Relaxed structures from a DFT study of C at the coincidence interface of Rh(111) with N-terminated TiN(111)

They can include metastable forms and reference structures, such as a clean host or a free molecule. Learned potentials proposed many of the starting structures, and made any amorphous part.

A periodic cell (CN52Rh96Ti39), relaxed in r2SCAN with the first 42 atoms held:
188
Lattice="10.7495 0 0 -5.3747 9.3093 0 -5.3747 3.1031 21.6533" pbc="T T T"
Ti 5.374 3.112 17.783
Ti -2.484 3.81 17.783
Ti 0.38 4.551 17.793
Ti 3.301 5.223 17.793
Ti -4.519 5.936 17.786
Ti -1.626 6.723 17.834
Ti 1.259 7.416 17.793
Ti -6.606 8.067 17.834
Ti -0.823 9.596 17.786
Ti -8.7 10.267 17.783
Ti -5.842 10.967 17.786
Ti -2.952 11.709 17.834
Ti -3.728 8.833 17.927
N 0.761 2.892 18.72
N 3.7 3.566 18.724
N -1.254 5.034 18.724
N 1.647 5.73 18.673
N -6.202 6.382 18.72
N -0.368 7.916 18.72
N 2.494 8.59 18.724
N -3.282 7.118 18.843
N -5.437 9.304 18.843
N -2.466 10.077 18.843
N -4.146 4.289 18.853
N 0.416 10.743 18.853
N -7.455 11.467 18.853
Rh -2.357 3.338 20.601
Rh 0.396 3.372 20.629
Rh 3.08 3.438 20.626
Rh -5.03 3.458 20.601
Rh -1.055 5.634 20.626
Rh -6.436 5.826 20.629
Rh -3.788 5.757 20.551
Rh -2.447 7.959 20.623
Rh 0.23 7.992 20.629
Rh -7.835 8.117 20.626
Rh -5.126 8.16 20.623
Rh -1.035 10.319 20.551
Rh -9.172 10.393 20.601
Rh -6.362 10.422 20.551
Rh -3.612 10.38 20.623
Rh 1.647 5.73 20.652
Rh 2.973 1.825 1.133
Rh 0.288 1.857 1.132
Rh 4.319 4.14 1.149
Rh -1.066 4.209 1.149
Rh 1.609 4.16 1.127
Rh -2.4 6.531 1.131
Rh 0.305 6.547 1.127
Rh 3.022 6.481 1.127
Rh 5.677 6.49 1.128
Rh -3.731 8.832 1.149
Rh -1.029 8.842 1.134
Rh 1.686 8.838 1.15
Rh 4.363 8.83 1.129
Rh 5.684 1.845 1.155
Rh 8.367 1.856 1.154
Rh 7.013 4.175 1.154
Rh -1.042 1.067 3.324
Rh 1.648 1.072 3.317
Rh 4.33 1.077 3.329
Rh 7.02 1.07 3.337
Rh -2.385 3.405 3.331
Rh 0.307 3.401 3.311
Rh 2.985 3.401 3.328
Rh 5.671 3.403 3.335
Rh -3.728 5.733 3.323
Rh -1.043 5.738 3.325
Rh 1.648 5.733 3.314
Rh 4.332 5.731 3.315
Rh -5.071 8.055 3.317
Rh -2.385 8.062 3.317
Rh 0.302 8.056 3.316
Rh 2.992 8.052 3.329
Rh -1.039 2.606 5.499
Rh 1.637 2.609 5.51
Rh 4.335 2.623 5.53
Rh 7.019 2.625 5.529
Rh 0.299 4.948 5.47
Rh -2.394 4.956 5.522
Rh 3.002 4.962 5.501
Rh 5.683 4.953 5.509
Rh -3.733 7.283 5.514
Rh -1.053 7.285 5.511
Rh 1.653 7.286 5.508
Rh 4.343 7.284 5.509
Rh -5.073 9.597 5.513
Rh -2.386 9.606 5.522
Rh 0.298 9.615 5.518
Rh 2.988 9.613 5.524
Rh -1.096 4.107 7.648
Rh 1.729 4.136 7.635
Rh 0.293 6.571 7.649
Rh 0.317 1.782 7.708
Rh 2.995 1.849 7.724
Rh 8.355 1.801 7.729
Rh 5.643 1.874 7.725
Rh 4.36 4.221 7.705
Rh 7.037 4.198 7.725
Rh -2.41 6.518 7.71
Rh 3.019 6.532 7.691
Rh 5.69 6.535 7.719
Rh -3.73 8.829 7.693
Rh -1.078 8.84 7.724
Rh 1.613 8.836 7.707
Rh 4.32 8.825 7.716
C 0.313 4.923 8.79
Rh -2.382 3.274 9.921
Rh 0.377 3.276 9.941
Rh 3.099 3.446 9.902
Rh 5.734 3.506 9.896
Rh 1.698 5.761 9.939
Rh 4.35 5.829 9.897
Rh -2.439 7.997 9.918
Rh -5.108 8.136 9.925
Rh 0.209 8.069 9.915
Rh 2.898 8.1 9.886
Rh -3.644 10.363 9.913
Rh 1.525 10.386 9.892
Rh -3.686 5.703 9.956
Rh -1.08 5.67 9.975
Rh -6.475 10.355 9.951
Rh -1.044 10.447 9.973
N -2.021 2.163 11.694
N -4.176 4.343 11.688
N -3.309 7.177 11.682
N -5.376 9.298 11.679
N -2.498 10.027 11.679
N 0.387 10.698 11.686
N 0.802 2.869 11.837
N 3.66 3.546 11.813
N -1.259 5.072 11.85
N 4.546 6.424 11.804
N -0.404 7.899 11.808
N 2.534 8.568 11.806
N 1.653 5.735 11.894
Ti 7.021 2.63 12.607
Ti 4.118 1.863 12.743
Ti -0.851 3.386 12.718
Ti 4.919 4.737 12.695
Ti -2.945 5.527 12.748
Ti -4.972 7.648 12.738
Ti -2.081 8.353 12.745
Ti 0.873 9.065 12.693
Ti -6.991 9.803 12.735
Ti -4.132 10.494 12.742
Ti 2.042 4.038 12.757
Ti -0.009 6.246 12.753
Ti 2.92 6.916 12.751
N 5.375 3.1 14.03
N -2.499 3.816 14.036
N 2.061 10.276 14.029
N 2.471 2.374 14.08
N 0.402 4.536 14.106
N 3.308 5.249 14.099
N -4.551 5.978 14.063
N -1.672 6.699 14.081
N 1.236 7.411 14.099
N -6.608 8.122 14.075
N -3.728 8.833 14.068
N -0.843 9.553 14.062
N -5.792 10.971 14.065
Ti -4.146 4.281 15.239
Ti 0.422 10.748 15.236
Ti -7.463 11.471 15.239
Ti 0.798 2.848 15.273
Ti 3.722 3.556 15.267
Ti -1.274 5.026 15.269
Ti 1.646 5.73 15.272
Ti -6.183 6.436 15.269
Ti -3.31 7.181 15.296
Ti -0.425 7.91 15.269
Ti 2.494 8.614 15.264
Ti -5.371 9.299 15.293
Ti -2.504 10.026 15.295
N 2.059 4.055 16.441
N -0.011 6.213 16.441
N 2.893 6.927 16.439
N -3.728 2.627 16.464
N -0.848 3.34 16.458
N 4.964 4.767 16.458
N -2.908 5.485 16.471
N -4.96 7.645 16.504
N -2.083 8.361 16.503
N 0.823 9.085 16.457
N -7.041 9.797 16.469
N -4.142 10.494 16.504
N -1.238 11.219 16.47

A periodic cell (CN52Rh96Ti39), relaxed in r2SCAN with the first 42 atoms held:
188
Lattice="10.7495 0 0 -5.3747 9.3093 0 -5.3747 3.1031 21.6533" pbc="T T T"
Ti 5.374 3.112 17.783
Ti -2.484 3.81 17.783
Ti 0.38 4.551 17.793
Ti 3.301 5.223 17.793
Ti -4.519 5.936 17.786
Ti -1.626 6.723 17.834
Ti 1.259 7.416 17.793
Ti -6.606 8.067 17.834
Ti -0.823 9.596 17.786
Ti -8.7 10.267 17.783
Ti -5.842 10.967 17.786
Ti -2.952 11.709 17.834
Ti -3.728 8.833 17.927
N 0.761 2.892 18.72
N 3.7 3.566 18.724
N -1.254 5.034 18.724
N 1.647 5.73 18.673
N -6.202 6.382 18.72
N -0.368 7.916 18.72
N 2.494 8.59 18.724
N -3.282 7.118 18.843
N -5.437 9.304 18.843
N -2.466 10.077 18.843
N -4.146 4.289 18.853
N 0.416 10.743 18.853
N -7.455 11.467 18.853
Rh -2.357 3.338 20.601
Rh 0.396 3.372 20.629
Rh 3.08 3.438 20.626
Rh -5.03 3.458 20.601
Rh -1.055 5.634 20.626
Rh -6.436 5.826 20.629
Rh -3.788 5.757 20.551
Rh -2.447 7.959 20.623
Rh 0.23 7.992 20.629
Rh -7.835 8.117 20.626
Rh -5.126 8.16 20.623
Rh -1.035 10.319 20.551
Rh -9.172 10.393 20.601
Rh -6.362 10.422 20.551
Rh -3.612 10.38 20.623
Rh 1.647 5.73 20.652
Rh 2.97 1.825 1.131
Rh 0.284 1.859 1.134
Rh 4.316 4.14 1.148
Rh -1.066 4.21 1.147
Rh 1.606 4.161 1.128
Rh -2.4 6.53 1.13
Rh 0.303 6.545 1.125
Rh 3.019 6.481 1.128
Rh 5.675 6.488 1.132
Rh -1.03 8.84 1.133
Rh 1.684 8.838 1.148
Rh 4.361 8.831 1.133
Rh 5.681 1.845 1.152
Rh 8.365 1.857 1.154
Rh 7.012 4.175 1.153
Rh -3.732 8.833 1.154
Rh -1.044 1.068 3.328
Rh 1.637 1.073 3.317
Rh 4.324 1.071 3.319
Rh 7.021 1.067 3.33
Rh -2.384 3.405 3.332
Rh 0.3 3.404 3.319
Rh 2.975 3.404 3.325
Rh 5.671 3.405 3.326
Rh -3.73 5.738 3.324
Rh -1.042 5.737 3.331
Rh 1.643 5.732 3.321
Rh 4.326 5.735 3.315
Rh -5.077 8.057 3.321
Rh -2.39 8.059 3.319
Rh 0.302 8.051 3.316
Rh 2.99 8.05 3.332
Rh -1.05 2.619 5.512
Rh 1.632 2.631 5.512
Rh 4.33 2.625 5.483
Rh 7.022 2.636 5.513
Rh -2.387 4.954 5.516
Rh 0.288 4.952 5.507
Rh 2.98 4.951 5.506
Rh 5.689 4.954 5.5
Rh -3.734 7.285 5.521
Rh -1.05 7.282 5.513
Rh 1.639 7.285 5.509
Rh 4.332 7.28 5.522
Rh -5.08 9.608 5.528
Rh -2.389 9.605 5.52
Rh 0.29 9.606 5.504
Rh 2.984 9.611 5.528
Rh 0.298 1.828 7.722
Rh 2.926 1.829 7.677
Rh 5.724 1.82 7.66
Rh 8.368 1.811 7.726
Rh -1.025 4.149 7.701
Rh -3.669 4.212 7.717
Rh 1.616 4.2 7.696
Rh 4.342 4.282 7.653
Rh -2.376 6.5 7.708
Rh 0.291 6.498 7.697
Rh 2.967 6.518 7.703
Rh 5.688 6.539 7.719
Rh -3.74 8.824 7.698
Rh -1.076 8.798 7.716
Rh 1.607 8.81 7.706
Rh 4.313 8.824 7.717
C 4.358 2.642 8.819
Rh -2.344 3.301 9.887
Rh 0.353 3.348 9.894
Rh -1.038 5.635 9.888
Rh -3.682 5.727 9.914
Rh 1.632 5.74 9.867
Rh 4.338 5.87 9.905
Rh -2.449 7.989 9.917
Rh 0.197 8.015 9.898
Rh -5.115 8.128 9.921
Rh 2.885 8.085 9.895
Rh -3.731 10.359 9.924
Rh 1.548 10.36 9.918
Rh 3.001 3.504 9.979
Rh 5.776 3.527 9.974
Rh -6.483 10.352 9.962
Rh -1.087 10.38 10.071
N -2.022 2.164 11.687
N -4.165 4.345 11.739
N -3.304 7.179 11.68
N -5.374 9.306 11.672
N -2.503 10.03 11.69
N 0.394 10.692 11.698
N 0.804 2.881 11.798
N -1.255 5.085 11.802
N 4.55 6.428 11.809
N -0.397 7.903 11.807
N 2.537 8.572 11.806
N 3.664 3.564 11.859
N 1.649 5.727 11.852
Ti 7.022 2.632 12.604
Ti -0.847 3.399 12.685
Ti 4.924 4.754 12.721
Ti -2.932 5.535 12.738
Ti -0.004 6.243 12.727
Ti 2.912 6.913 12.733
Ti -4.97 7.656 12.742
Ti -2.079 8.357 12.738
Ti 0.881 9.066 12.707
Ti -6.985 9.808 12.741
Ti -4.133 10.507 12.745
Ti 4.114 1.879 12.773
Ti 2.026 4.051 12.769
N 5.377 3.101 14.042
N -2.49 3.82 14.034
N 2.064 10.279 14.03
N 2.468 2.377 14.082
N 0.398 4.541 14.094
N 3.305 5.257 14.102
N -4.547 5.983 14.066
N -1.665 6.698 14.075
N 1.239 7.407 14.091
N -6.607 8.125 14.074
N -3.726 8.836 14.067
N -0.842 9.552 14.068
N -5.789 10.976 14.06
Ti -4.143 4.283 15.243
Ti 0.426 10.749 15.244
Ti -7.459 11.472 15.235
Ti 0.8 2.848 15.27
Ti 3.719 3.558 15.276
Ti -1.269 5.026 15.263
Ti 1.648 5.739 15.268
Ti -6.183 6.443 15.27
Ti -3.309 7.182 15.293
Ti -0.425 7.91 15.267
Ti 2.498 8.614 15.264
Ti -5.369 9.301 15.293
Ti -2.503 10.025 15.296
N 2.057 4.057 16.441
N -0.011 6.214 16.439
N 2.893 6.928 16.44
N -3.725 2.629 16.465
N -0.847 3.342 16.456
N 4.965 4.77 16.459
N -2.905 5.486 16.468
N -4.959 7.647 16.503
N -2.081 8.361 16.503
N 0.825 9.085 16.457
N -7.039 9.799 16.468
N -4.143 10.495 16.504
N -1.237 11.221 16.472

A periodic cell (CN52Rh95Ti39), relaxed in r2SCAN with the first 42 atoms held:
187
Lattice="10.7495 0 0 -5.3747 9.3093 0 -5.3747 3.1031 21.6533" pbc="T T T"
Ti 5.374 3.112 17.783
Ti -2.484 3.81 17.783
Ti 0.38 4.551 17.793
Ti 3.301 5.223 17.793
Ti -4.519 5.936 17.786
Ti -1.626 6.723 17.834
Ti 1.259 7.416 17.793
Ti -6.606 8.067 17.834
Ti -0.823 9.596 17.786
Ti -8.7 10.267 17.783
Ti -5.842 10.967 17.786
Ti -2.952 11.709 17.834
Ti -3.728 8.833 17.927
N 0.761 2.892 18.72
N 3.7 3.566 18.724
N -1.254 5.034 18.724
N 1.647 5.73 18.673
N -6.202 6.382 18.72
N -0.368 7.916 18.72
N 2.494 8.59 18.724
N -3.282 7.118 18.843
N -5.437 9.304 18.843
N -2.466 10.077 18.843
N -4.146 4.289 18.853
N 0.416 10.743 18.853
N -7.455 11.467 18.853
Rh -2.357 3.338 20.601
Rh 0.396 3.372 20.629
Rh 3.08 3.438 20.626
Rh -5.03 3.458 20.601
Rh -1.055 5.634 20.626
Rh -6.436 5.826 20.629
Rh -3.788 5.757 20.551
Rh -2.447 7.959 20.623
Rh 0.23 7.992 20.629
Rh -7.835 8.117 20.626
Rh -5.126 8.16 20.623
Rh -1.035 10.319 20.551
Rh -9.172 10.393 20.601
Rh -6.362 10.422 20.551
Rh -3.612 10.38 20.623
Rh 1.647 5.73 20.652
Rh 2.986 1.823 1.136
Rh 0.303 1.858 1.135
Rh 1.627 4.16 1.141
Rh -2.384 6.527 1.135
Rh 0.32 6.542 1.131
Rh 3.036 6.479 1.132
Rh 5.691 6.486 1.137
Rh -1.014 8.838 1.134
Rh 4.376 8.829 1.136
Rh 5.698 1.843 1.155
Rh 8.381 1.855 1.157
Rh 4.332 4.139 1.153
Rh -1.047 4.206 1.154
Rh 7.029 4.172 1.157
Rh -3.716 8.831 1.157
Rh 1.699 8.837 1.151
Rh -1.015 1.063 3.33
Rh 1.668 1.068 3.326
Rh 4.353 1.071 3.323
Rh 7.051 1.068 3.339
Rh -2.359 3.404 3.341
Rh 0.327 3.396 3.337
Rh 3.011 3.4 3.339
Rh 5.7 3.403 3.336
Rh -3.701 5.731 3.333
Rh -1.016 5.73 3.338
Rh 1.672 5.725 3.329
Rh 4.357 5.73 3.327
Rh 0.328 8.047 3.318
Rh 3.02 8.045 3.333
Rh -5.046 8.051 3.327
Rh -2.362 8.053 3.321
Rh -1.008 2.616 5.515
Rh 1.675 2.622 5.524
Rh 4.36 2.621 5.515
Rh 7.053 2.616 5.538
Rh -2.356 4.944 5.534
Rh 0.336 4.94 5.519
Rh 5.717 4.948 5.523
Rh 3.033 4.95 5.524
Rh -3.691 7.278 5.536
Rh -1.001 7.273 5.52
Rh 1.672 7.271 5.508
Rh 4.371 7.278 5.532
Rh -5.039 9.603 5.528
Rh -2.351 9.615 5.523
Rh 0.336 9.609 5.491
Rh 3.022 9.612 5.535
Rh -2.305 1.832 7.736
Rh 0.368 1.823 7.726
Rh 3.027 1.883 7.716
Rh 5.74 1.934 7.736
Rh -0.972 4.137 7.713
Rh -3.636 4.193 7.743
Rh 1.707 4.174 7.711
Rh 4.398 4.204 7.717
Rh -5.013 6.523 7.723
Rh -2.324 6.484 7.731
Rh 0.347 6.458 7.701
Rh 3.024 6.509 7.711
Rh -6.368 8.827 7.727
Rh -3.688 8.835 7.711
Rh -1.075 8.804 7.688
Rh 1.726 8.822 7.714
C 0.328 9.611 8.83
Rh -2.299 3.271 9.89
Rh 0.431 3.331 9.892
Rh 3.133 3.443 9.887
Rh -0.987 5.612 9.894
Rh -3.627 5.701 9.94
Rh 1.69 5.721 9.868
Rh 4.394 5.811 9.899
Rh -2.409 7.982 9.944
Rh -5.052 8.119 9.923
Rh 2.999 8.071 9.892
Rh -6.402 10.34 9.942
Rh -3.579 10.369 9.916
Rh 5.81 3.513 9.954
Rh 0.279 7.986 9.976
Rh -0.885 10.459 10.103
N -2.082 2.145 11.639
N -4.19 4.344 11.696
N -3.321 7.175 11.678
N -5.395 9.304 11.666
N -2.515 10.039 11.698
N 0.334 10.746 11.744
N 0.781 2.877 11.8
N 3.643 3.554 11.821
N -1.273 5.077 11.8
N 1.634 5.737 11.847
N 4.532 6.432 11.799
N -0.434 7.881 11.824
N 2.473 8.591 11.758
Ti 6.983 2.623 12.591
Ti -0.883 3.382 12.665
Ti 2.014 4.057 12.732
Ti 4.896 4.75 12.704
Ti -2.954 5.521 12.744
Ti -0.023 6.227 12.741
Ti 2.891 6.937 12.72
Ti -4.988 7.656 12.739
Ti 0.831 9.088 12.681
Ti -7.04 9.812 12.69
Ti -4.162 10.508 12.73
Ti 4.08 1.883 12.785
Ti -2.11 8.354 12.754
N 5.354 3.109 14.046
N -2.509 3.82 14.022
N 2.044 10.278 14.022
N -5.816 10.975 14.046
N 2.441 2.385 14.087
N 0.383 4.537 14.085
N 3.287 5.257 14.088
N -4.565 5.982 14.06
N -1.683 6.697 14.076
N 1.222 7.413 14.085
N -6.63 8.127 14.056
N -3.747 8.839 14.066
N -0.863 9.555 14.072
Ti -4.155 4.285 15.241
Ti 0.412 10.752 15.245
Ti -7.47 11.478 15.226
Ti 0.784 2.855 15.262
Ti 3.703 3.564 15.271
Ti -1.282 5.03 15.259
Ti 1.638 5.738 15.261
Ti -6.196 6.44 15.262
Ti -3.323 7.18 15.293
Ti -0.434 7.91 15.266
Ti 2.484 8.616 15.254
Ti -5.389 9.302 15.282
Ti -2.522 10.024 15.298
N 2.046 4.059 16.438
N -0.018 6.214 16.436
N 2.884 6.93 16.433
N -3.735 2.63 16.463
N -0.857 3.341 16.453
N 4.954 4.771 16.455
N -2.914 5.486 16.468
N -4.971 7.648 16.498
N -2.092 8.362 16.502
N 0.816 9.087 16.455
N -7.049 9.8 16.462
N -4.155 10.497 16.499
N -1.248 11.223 16.47

A slab (CN52Rh96Ti39), relaxed in r2SCAN with the first 42 atoms held:
188
Lattice="10.7495 0 0 -5.3747 9.3093 0 0 0 32.72" pbc="T T F"
Ti 4.55 0.288 12.48
Ti 7.422 0.958 12.477
Ti -0.469 1.658 12.48
Ti 2.421 2.4 12.529
Ti 5.373 3.112 12.477
Ti 8.263 3.81 12.477
Ti 0.378 4.551 12.488
Ti 3.299 5.223 12.488
Ti 6.228 5.936 12.48
Ti -1.627 6.724 12.529
Ti 1.257 7.416 12.488
Ti 4.141 8.067 12.529
Ti -3.73 8.833 12.622
N 0.759 2.892 13.415
N 3.698 3.566 13.418
N -1.256 5.034 13.418
N 1.645 5.73 13.367
N 4.545 6.382 13.415
N -0.37 7.916 13.415
N 2.493 8.59 13.418
N 2.907 0.768 13.537
N 5.789 1.435 13.547
N 8.667 2.158 13.547
N 6.601 4.289 13.547
N -3.284 7.118 13.537
N 5.31 9.304 13.537
Rh 4.339 1.011 15.246
Rh 9.76 1.114 15.246
Rh 6.96 5.757 15.246
Rh 1.761 1.071 15.317
Rh 6.95 1.084 15.296
Rh 8.39 3.339 15.296
Rh 0.394 3.373 15.324
Rh 3.078 3.438 15.32
Rh 5.717 3.459 15.296
Rh -1.057 5.635 15.32
Rh 1.645 5.73 15.347
Rh 4.311 5.826 15.324
Rh -2.448 7.959 15.317
Rh 0.228 7.992 15.324
Rh 2.913 8.118 15.32
Rh 5.621 8.16 15.317
C 6.194 5.981 6.207
N 6.525 4.647 6.387
N 4.871 6.359 6.403
N -3.564 6.935 6.402
N 2.87 0.656 6.486
N 5.792 1.458 6.473
N 8.635 2.19 6.474
N 0.82 2.863 6.48
N 3.716 3.56 6.546
N -1.236 5.029 6.547
N 1.708 5.748 6.471
N -0.455 7.878 6.472
N 2.497 8.566 6.471
N 10.731 0.006 6.558
Ti 2.943 6.92 7.233
Ti 0.825 9.068 7.245
Ti 9.049 0.522 7.276
Ti 1.239 1.22 7.301
Ti 4.116 1.842 7.281
Ti 7.004 2.647 7.265
Ti -0.816 3.332 7.284
Ti 2.039 4.049 7.283
Ti 0.052 6.227 7.27
Ti -2.093 8.315 7.257
Ti 4.828 4.638 7.533
Ti -2.73 5.446 7.545
Ti 5.739 7.822 7.562
N 4.528 0.235 8.736
N 7.433 0.965 8.716
N 1.235 7.401 8.727
N -0.431 1.69 8.788
N 2.457 2.365 8.787
N 5.383 3.098 8.752
N 8.245 3.82 8.753
N 0.432 4.535 8.775
N 3.311 5.272 8.757
N -1.667 6.709 8.763
N 4.121 8.107 8.768
N -3.72 8.823 8.784
N 6.201 5.978 8.91
Ti 5.754 1.438 9.91
Ti 8.666 2.201 9.922
Ti 0.809 2.87 9.937
Ti 1.682 5.715 9.905
Ti -0.4 7.856 9.902
Ti 2.506 8.643 9.908
Ti 10.733 0.02 10.005
Ti 2.849 0.692 9.962
Ti 3.71 3.535 9.967
Ti 6.601 4.306 9.995
Ti -1.246 5.022 9.976
Ti 4.561 6.431 9.997
Ti -3.323 7.158 10.03
N 2.046 4.055 11.129
N 0.006 6.223 11.124
N 2.886 6.931 11.115
N 0.818 9.081 11.123
N 9.067 0.489 11.161
N 1.233 1.195 11.194
N 4.132 1.896 11.165
N 7.016 2.617 11.153
N -0.834 3.331 11.155
N 4.949 4.764 11.163
N -2.889 5.482 11.182
N 5.783 7.658 11.204
N -2.074 8.36 11.179
Rh 0.304 0.335 17.485
Rh 3.02 0.28 17.484
Rh 5.675 0.287 17.487
Rh 8.348 0.324 17.488
Rh -1.029 2.631 17.486
Rh 1.682 2.632 17.503
Rh 4.361 2.63 17.487
Rh 7.02 2.628 17.511
Rh -2.397 4.928 17.486
Rh 0.309 4.948 17.508
Rh 2.991 4.964 17.508
Rh 5.665 4.964 17.487
Rh -1.056 7.248 17.504
Rh -3.76 7.266 17.485
Rh 1.636 7.281 17.507
Rh 4.311 7.312 17.503
Rh 0.303 1.847 19.677
Rh 2.991 1.847 19.687
Rh 5.676 1.852 19.678
Rh 8.365 1.852 19.679
Rh -1.045 4.178 19.683
Rh 1.646 4.175 19.694
Rh 4.335 4.178 19.683
Rh 7.02 4.18 19.678
Rh -2.39 6.507 19.688
Rh 0.298 6.508 19.694
Rh 2.992 6.51 19.694
Rh 5.68 6.51 19.677
Rh -3.729 8.834 19.68
Rh -1.047 8.835 19.678
Rh 1.645 8.836 19.683
Rh 4.336 8.837 19.688
Rh 1.647 1.077 21.89
Rh 4.337 1.074 21.888
Rh 7.023 1.078 21.891
Rh 9.71 1.08 21.888
Rh 0.302 3.407 21.887
Rh 2.992 3.403 21.89
Rh 5.678 3.402 21.891
Rh 8.363 3.405 21.891
Rh -1.042 5.731 21.89
Rh 1.647 5.731 21.89
Rh 4.332 5.728 21.887
Rh 7.019 5.73 21.887
Rh -2.383 8.058 21.89
Rh 0.307 8.059 21.887
Rh 2.991 8.061 21.89
Rh 5.677 8.059 21.89
Rh 0.303 0.302 24.068
Rh 2.99 0.3 24.068
Rh 5.678 0.3 24.068
Rh 8.367 0.302 24.07
Rh -1.042 2.63 24.068
Rh 1.644 2.628 24.067
Rh 4.332 2.625 24.069
Rh 7.02 2.628 24.07
Rh -2.388 4.958 24.068
Rh 0.3 4.957 24.072
Rh 2.989 4.954 24.072
Rh 5.675 4.955 24.068
Rh -3.731 7.283 24.068
Rh -1.042 7.284 24.068
Rh 1.647 7.284 24.072
Rh 4.334 7.282 24.067
Rh 0.305 1.853 26.221
Rh 2.994 1.852 26.221
Rh 5.681 1.854 26.223
Rh 8.366 1.854 26.223
Rh -1.039 4.179 26.223
Rh 1.649 4.179 26.221
Rh 4.337 4.18 26.223
Rh 7.024 4.179 26.223
Rh -2.383 6.507 26.221
Rh 0.305 6.508 26.222
Rh 2.993 6.508 26.221
Rh 5.68 6.507 26.221
Rh -3.726 8.835 26.221
Rh -1.038 8.835 26.221
Rh 1.649 8.836 26.223
Rh 4.336 8.836 26.222
